Relaxed structures: amorphous Y36Si35Al29 oxynitride with 25% N

A learned potential made each cell by melting and quenching, and set its density. DFT then relaxed only the atoms.

A cell of the glass (Al10N12O37Si11Y12), relaxed in r2SCAN:
82
Lattice="10.1543 0 0 0 10.1543 0 0 0 10.1543" pbc="T T T"
O 7.253 4.824 0.007
O 6.603 2.417 0.237
N 4.531 4.373 0.314
Al 3.659 9.889 0.316
Y 8.743 2.746 0.418
Y 3.189 6.253 0.357
Si 0.522 9.75 0.373
O 1.883 4.157 0.665
N 1.976 0.221 0.881
O 6.649 7.187 1.182
Y 7.562 9.652 1.421
N 1.029 6.562 1.476
N 9.713 8.819 1.469
O 3.448 2.411 1.813
O 9.574 4.294 1.774
Si 0.968 4.842 1.843
O 4.559 9.262 1.789
Al 2.254 1.245 2.333
O 8.341 1.532 2.298
O 3.976 6.463 2.507
Al 5.548 7.528 2.626
Si 0.145 7.672 2.581
Y 4.335 4.151 2.738
N 0.817 1.865 3.222
O 6.564 8.958 3.212
O 9.149 6.819 3.296
O 6.406 3.407 3.431
N 1.692 4.609 3.435
Al 4.526 9.927 3.428
Si 9.318 1.763 3.577
Y 8.119 5.002 3.604
O 2.94 0.444 3.747
O 6.156 6.254 3.779
O 1.143 8.243 3.802
O 5.559 1.004 4.112
Si 0.975 3.268 4.257
Y 2.49 6.619 4.426
O 9.19 0.429 4.542
N 9.365 3.241 4.553
O 4.33 8.572 4.573
Si 5.846 2.503 4.67
Y 1.259 0.138 5.076
O 4.524 3.362 5.079
Y 7.218 9.887 5.199
Si 6.271 6.419 5.43
O 1.779 2.677 5.56
O 7.06 7.827 5.723
N 7.312 5.218 5.939
O 6.765 2.03 5.96
N 4.689 6.587 6.15
Si 4.281 8.247 6.172
O 2.266 5.329 6.286
O 0 6.538 6.575
O 2.669 8.491 6.569
Y 8.379 3.506 6.67
Y 4.22 4.443 6.942
O 5.229 9.236 7.114
O 8.404 9.66 7.213
O 0.7 1.112 7.289
Al 1.463 2.704 7.307
Y 8.437 7.464 7.348
Si 1.053 5.592 7.353
O 0.316 4.088 7.585
Al 9.448 0.539 8.202
O 5.861 3.565 8.224
O 8.353 2.03 8.343
O 2.831 3.146 8.317
Al 2.185 8.164 8.318
Y 6.144 1.273 8.413
N 1.628 6.378 8.747
O 6.43 6.968 8.717
Al 5.437 8.455 8.78
N 0.616 8.83 9.062
N 3.718 8.318 9.393
O 4.195 1.257 9.629
O 8.787 6.748 9.579
O 6.508 9.603 9.592
Si 5.957 3.819 9.841
O 9.56 0.744 10.037
Si 7.255 6.46 10.037
Al 0.31 7.173 9.957
Al 3.301 2.884 10.144

A cell of the glass (Al9N12O36Si12Y11), relaxed in r2SCAN:
80
Lattice="10.0838 0 0 0 10.0838 0 0 0 10.0838" pbc="T T T"
N 1.123 1.53 0.11
O 2.358 3.994 0.17
Si 4.021 3.708 0.28
O 9.792 3.771 0.591
Y 4.022 9.927 0.562
Al 9.221 8.541 0.675
N 7.15 3.075 0.784
O 4.355 5.192 1.003
N 4.339 2.299 1.157
Y 2.483 6.283 1.242
O 10.041 6.914 1.168
Y 6.082 6.999 1.415
Si 8.553 3.571 1.632
Si 1.071 0.848 1.69
Si 5.879 2.515 1.838
O 9.761 10.01 1.809
O 7.759 8.348 1.85
O 4.017 7.836 1.988
O 2.315 9.874 1.962
O 6.091 0.957 2.384
Si 9.76 6.053 2.53
N 8.336 5.027 2.642
O 1.272 2.087 2.679
O 1.014 5.078 2.68
O 8.74 2.444 2.868
Y 7.912 10.08 3.139
N 5.823 3.636 3.186
Al 1.433 3.561 3.563
O 10.018 7.23 3.664
Si 7.181 4.431 3.937
Y 3.05 8.544 3.891
O 3.088 3.648 4.098
Y 4.404 1.755 4.209
Al 4.57 4.727 4.336
O 6.255 5.764 4.48
O 3.544 6.28 4.481
Si 9.155 2.556 4.557
O 4.682 9.564 4.795
O 2.045 0.113 4.891
O 9.194 0.917 4.855
O 7.06 8.631 4.964
O 6.455 1.165 5.098
N 0.523 3.215 5.127
N 7.897 3.527 5.201
Si 9.984 7.052 5.294
Al 0.463 0.088 5.633
O 8.585 6.276 5.574
Si 6.073 9.766 5.614
O 4.872 3.636 5.714
Al 6.982 6.969 5.665
N 1.092 6.082 5.963
Si 2.752 6.505 5.958
O 9.97 8.531 5.951
O 3.768 1.455 6.458
Y 2.54 3.314 6.513
N 2.909 8.092 6.481
Y 9.4 4.437 6.846
Al 2.901 9.964 6.77
Y 6.11 2.516 6.931
O 3.383 5.361 6.944
O 1.101 0.532 7.206
O 6.155 9.969 7.252
N 6.513 7.104 7.399
Y 1.092 7.442 8.091
O 0.906 3.422 8.198
O 7.6 3.626 8.16
O 9.45 6.107 8.26
Al 6.498 8.67 8.407
Y 4.654 6.198 8.544
Al 7.871 6.628 8.68
O 3.013 9.956 8.692
Al 1.289 0.282 8.932
N 5.03 3.748 8.948
O 8.03 8.34 9.288
O 2.687 6.823 9.362
Si 6.684 4.062 9.476
O 0.436 8.964 9.523
O 5.365 8.393 9.729
Si 0.985 3.158 9.807
N 6.821 5.706 9.833

A cell of the glass (Al10N12O37Si11Y12), relaxed in r2SCAN:
82
Lattice="10.1543 0 0 0 10.1543 0 0 0 10.1543" pbc="T T T"
N 3.421 4.65 0.229
Si 2.957 6.313 0.176
O 6.72 8.399 0.15
O 0.365 2.904 0.26
O 8.857 0.22 0.352
O 4.276 7.283 0.375
N 1.353 9.008 0.586
O 6.269 4.861 0.706
N 3.421 0.56 0.838
Si 0.585 7.581 0.968
Si 9.023 3.225 1.083
Y 7.892 6.603 1.124
Si 4.957 1.221 1.151
Y 2.305 2.805 1.244
O 1.773 6.422 1.337
Al 4.796 4.519 1.549
O 4.689 2.736 1.645
O 9.208 4.779 1.643
Si 2.196 9.877 1.706
Al 9.414 0.532 1.972
Y 5.067 8.458 2.076
O 5.758 0.419 2.341
O 1.134 0.881 2.305
N 8.815 2.209 2.426
N 9.807 7.514 2.406
O 6.54 7.1 2.843
O 2.919 8.971 2.869
N 4.461 5.267 3.19
N 1.933 3.742 3.276
Y 0.331 5.485 3.324
N 8.819 9.886 3.528
Si 9.628 8.446 3.819
Y 7.161 1.155 3.942
Y 0.472 2.163 4.118
Si 3.165 4.646 4.107
Al 5.5 6.5 4.142
O 4.612 8.12 4.497
Al 2.671 8.161 4.491
O 2.321 6.182 4.575
O 0.913 8.79 4.578
O 9.583 3.972 4.748
O 9.033 7.179 4.808
N 3.697 3.816 5.582
O 1.867 1.506 5.706
O 7.379 2.672 5.665
O 5.838 5.989 5.738
O 6.559 9.985 5.714
O 4.41 1.086 5.906
Si 8.591 3.703 6.027
Al 4.64 9.357 6.028
Si 3.261 2.246 6.215
N 2.777 8.752 6.296
Al 1.251 9.92 6.331
O 9.594 0.026 6.406
O 8.134 5.21 6.448
Si 8.761 6.708 6.36
Al 5.155 4.681 6.605
Al 7.981 9.552 6.671
Y 2.185 6.37 6.938
O 0.01 6.534 7.127
O 7.793 7.824 7.056
O 9.472 3.13 7.259
Y 5.883 1.58 7.613
O 4.178 5.688 7.751
O 5.026 9.146 7.808
O 3.506 2.436 7.85
O 1.357 0.299 8.076
N 5.817 3.768 8.143
O 1.772 4.546 8.141
O 7.664 0.289 8.195
Y 5.881 7.229 8.459
Y 9.7 1.374 8.612
Al 3.476 4.149 8.569
Y 9.881 4.931 8.825
Y 2.857 9.264 8.94
O 7.549 5.779 9.037
O 2.326 7.078 9.019
Si 6.872 4.278 9.391
N 8.143 3.233 9.77
Al 7.274 10.011 9.89
O 5.895 1.023 9.972
O 9.772 6.897 10.021

A cell of the glass (Al9N12O34Si11Y11), relaxed in r2SCAN:
77
Lattice="9.9519 0 0 0 9.9519 0 0 0 9.9519" pbc="T T T"
O 8.548 5.033 0.095
N 6.041 7.039 0.166
O 7.29 2.4 0.324
Y 6.403 4.598 0.307
Y 9.631 9.37 0.673
O 3.391 7.571 0.826
N 0.845 1.698 1.057
Al 9.723 5.889 1.105
Si 4.865 6.853 1.355
N 3.294 0.044 1.491
Y 5.096 1.721 1.515
O 6.155 9.727 1.495
O 4.565 5.278 1.551
Y 9.004 2.769 1.804
Y 2.45 4.555 1.8
N 9.173 7.492 1.784
O 8.522 0.415 2.302
Al 2.09 1.207 2.319
O 0.3 4.668 2.307
Si 3.282 8.498 2.273
O 6.52 3.438 2.493
O 3.259 2.629 2.66
N 4.642 7.675 2.903
Si 7.081 9.861 2.868
O 1.911 8.023 2.999
Si 8.551 7.418 3.355
O 8.076 5.814 3.719
N 7.119 8.344 3.678
N 6.243 1.135 3.768
Si 6.93 2.692 3.886
O 2.551 5.094 3.904
N 1.439 0.46 3.951
O 8.555 2.711 4.061
Si 5.629 7.659 4.325
Si 1.232 8.703 4.351
N 9.678 7.817 4.639
Y 3.793 3.607 4.734
Y 0.602 5.211 4.867
Si 7.174 5.248 5.006
N 6.312 3.662 5.189
N 5.804 6.194 5.168
Si 2.017 1.319 5.32
O 1.469 2.903 5.283
O 3.641 1.428 5.423
O 5.081 8.559 5.6
O 2.066 8.398 5.694
O 8.11 0.073 5.981
Y 5.774 0.57 5.989
O 8.473 4.936 6.012
Y 9.202 1.881 6.191
Al 8.722 8.434 6.295
O 1.224 0.699 6.623
Si 6.213 3.495 6.975
O 4.531 3.318 7.071
O 0.974 5.587 7.082
O 7.474 7.448 7.128
N 7.003 2.09 7.344
Al 1.55 8.924 7.327
Y 5.352 6.997 7.383
O 9.907 8.185 7.622
O 6.473 4.846 7.879
Y 8.882 5.948 7.966
O 2.774 7.779 8.185
O 3.555 5.226 8.44
Al 2.037 6.149 8.394
O 9.518 1.796 8.473
Si 3.701 3.596 8.492
O 2.296 2.852 8.559
Al 7.807 1.496 8.879
O 4.939 9.313 8.862
O 1.762 9.867 9.019
Al 1.193 1.655 9.187
O 7.811 9.704 9.356
Al 3.293 9.012 9.549
O 4.613 3.147 9.755
O 1.173 5.94 9.933
Al 6.341 8.857 9.891

A cell of the glass (Al9N12O36Si12Y11), relaxed in r2SCAN:
80
Lattice="10.0838 0 0 0 10.0838 0 0 0 10.0838" pbc="T T T"
Si 9.528 6.826 0.09
O 5.636 1.507 0.317
Si 1.703 2.486 0.512
Al 2.932 9.632 0.649
Y 7.059 9.14 0.777
O 7.19 3.586 0.932
N 0.74 5.946 0.909
O 2.672 7.947 1.212
Al 9.428 0.825 1.296
O 0.194 2.364 1.295
N 8.688 7.717 1.273
Si 6.59 2.173 1.42
Y 9.19 4.352 1.4
O 7.752 1.104 1.734
N 2.812 2.979 1.678
O 5.001 4.837 1.951
Si 1.752 6.791 1.99
O 3.294 0.266 2.179
Si 3.486 4.345 2.418
Al 9.551 8.319 2.737
O 5.959 8.686 2.742
O 9.844 10.058 2.784
O 5.99 2.344 2.948
N 2.687 5.744 2.901
Al 3.299 1.787 3.19
O 1.011 7.669 3.156
O 8.186 4.618 3.534
Y 3.876 8.786 3.469
O 3.765 3.582 3.907
Y 5.957 4.522 3.94
O 8.475 7.922 4.182
Al 6.857 8.688 4.243
O 2.024 1.326 4.355
Si 6.028 1.463 4.443
N 4.49 0.833 4.477
O 7.197 0.312 4.582
Y 0.019 0.939 4.874
Al 9.164 4.562 4.96
O 0.372 3.427 5.059
Y 2.161 5.256 5.112
O 10.036 6.09 5.204
O 5.981 7.516 5.223
N 6.397 2.814 5.448
O 4.427 5.551 5.612
Si 9.341 7.534 5.566
O 2.986 9.028 5.584
Al 3.106 0.808 5.736
O 0.012 8.931 5.843
Si 5.386 6.615 6.474
O 8.735 1.684 6.717
Si 7.484 2.723 6.731
O 8.443 4.216 6.676
O 2.08 6.813 6.836
O 8.469 7.225 6.882
N 1.397 1.101 6.977
O 2.319 4.186 7.026
Si 2.917 8.169 6.954
Y 4.521 3.79 7.239
Y 0.496 3.046 7.352
N 6.22 5.548 7.469
N 4.493 7.741 7.466
N 4.002 1.348 7.588
Al 7.99 5.749 7.743
O 6.554 2.581 8.074
O 2.298 9.133 8.134
Y 9.974 9.445 8.082
Si 2.518 0.771 8.221
O 6.405 9.651 8.458
Al 5.556 1.146 8.659
Si 5.262 8.488 8.771
Y 2.083 5.633 8.901
O 0.297 7.549 8.984
O 4.048 4.813 9.127
O 1.265 3.548 9.415
N 8.526 5.565 9.492
O 4.329 9.401 9.72
O 6.005 7.462 9.783
O 9.047 0.068 9.866
N 2.007 0.942 9.857
Y 5.993 5.283 9.985

A cell of the glass (Al10N12O37Si11Y12), relaxed in r2SCAN:
82
Lattice="10.1543 0 0 0 10.1543 0 0 0 10.1543" pbc="T T T"
O 9.864 8.638 0.097
O 4.683 9.319 0.119
Si 1.196 8.043 0.17
O 7.171 8.264 0.154
Al 4.294 4.405 0.495
O 1.292 6.416 0.524
N 6.924 0.746 0.765
O 5.848 3.809 0.856
O 8.518 3.129 1.042
Al 6.851 2.457 1.265
Y 3.833 7.403 1.297
Y 2.995 0.775 1.417
O 2.045 8.748 1.384
Y 9.946 5.014 1.606
O 7.914 6.08 1.647
Y 9.106 0.109 1.661
Si 7.285 7.632 1.756
O 3.813 5.128 2.04
O 1.03 1.013 2.306
N 5.717 7.357 2.341
O 3.767 2.393 2.761
N 1.116 3.757 2.82
N 8.171 8.608 2.781
Y 6.267 5.118 2.931
O 6.614 2.628 3.095
O 3.85 9.837 3.094
Al 2.934 3.937 3.163
Si 0.629 2.232 3.359
N 9.146 1.851 3.674
Y 5.131 1.121 4.069
O 3.503 7.32 4.107
Al 5.215 7.801 4.074
Si 7.815 2.665 4.272
O 9.391 6.352 4.325
Al 8.898 8.039 4.353
Y 2.179 9.116 4.438
O 0.034 9.249 4.43
O 1.336 1.833 4.836
N 7.798 4.267 4.777
O 6.041 6.383 4.764
N 3.264 4.528 4.911
O 5.458 9.172 5.211
Si 9.098 5.204 5.449
Al 2.831 6.264 5.395
O 7.265 1.598 5.453
Y 9.3 0.52 5.691
O 1.471 7.316 5.71
O 4.625 2.264 5.844
O 0.247 4.412 6
O 8.098 8.618 6.009
Al 1.204 2.975 6.191
Si 3.96 3.72 6.23
Al 6.594 5.644 6.257
O 2.502 9.465 6.577
O 8.296 5.877 6.731
Al 6.389 8.724 6.651
N 5.269 4.519 7.113
O 0.198 1.882 7.206
O 3.302 6.317 7.196
N 2.612 3.375 7.342
Al 1.353 8.206 7.277
Y 6.32 2.151 7.501
N 6.01 7.082 7.493
O 0.044 9.581 7.722
Si 4.772 6.014 7.919
O 0.295 6.909 8.039
N 6.369 9.892 8.148
Y 3.818 9.769 8.226
Y 8.53 7.739 8.297
Si 0.529 0.851 8.447
O 7.902 3.044 8.564
Y 1.604 5.326 8.621
O 4.484 1.792 8.667
Si 2.992 2.429 8.729
O 2.203 8.237 8.998
N 2.095 1.017 9.066
O 4.297 5.845 9.534
O 9.657 1.371 9.639
Si 9.054 2.937 9.644
O 0.043 4.097 9.597
Si 6.301 9.703 9.915
O 2.967 3.471 9.998
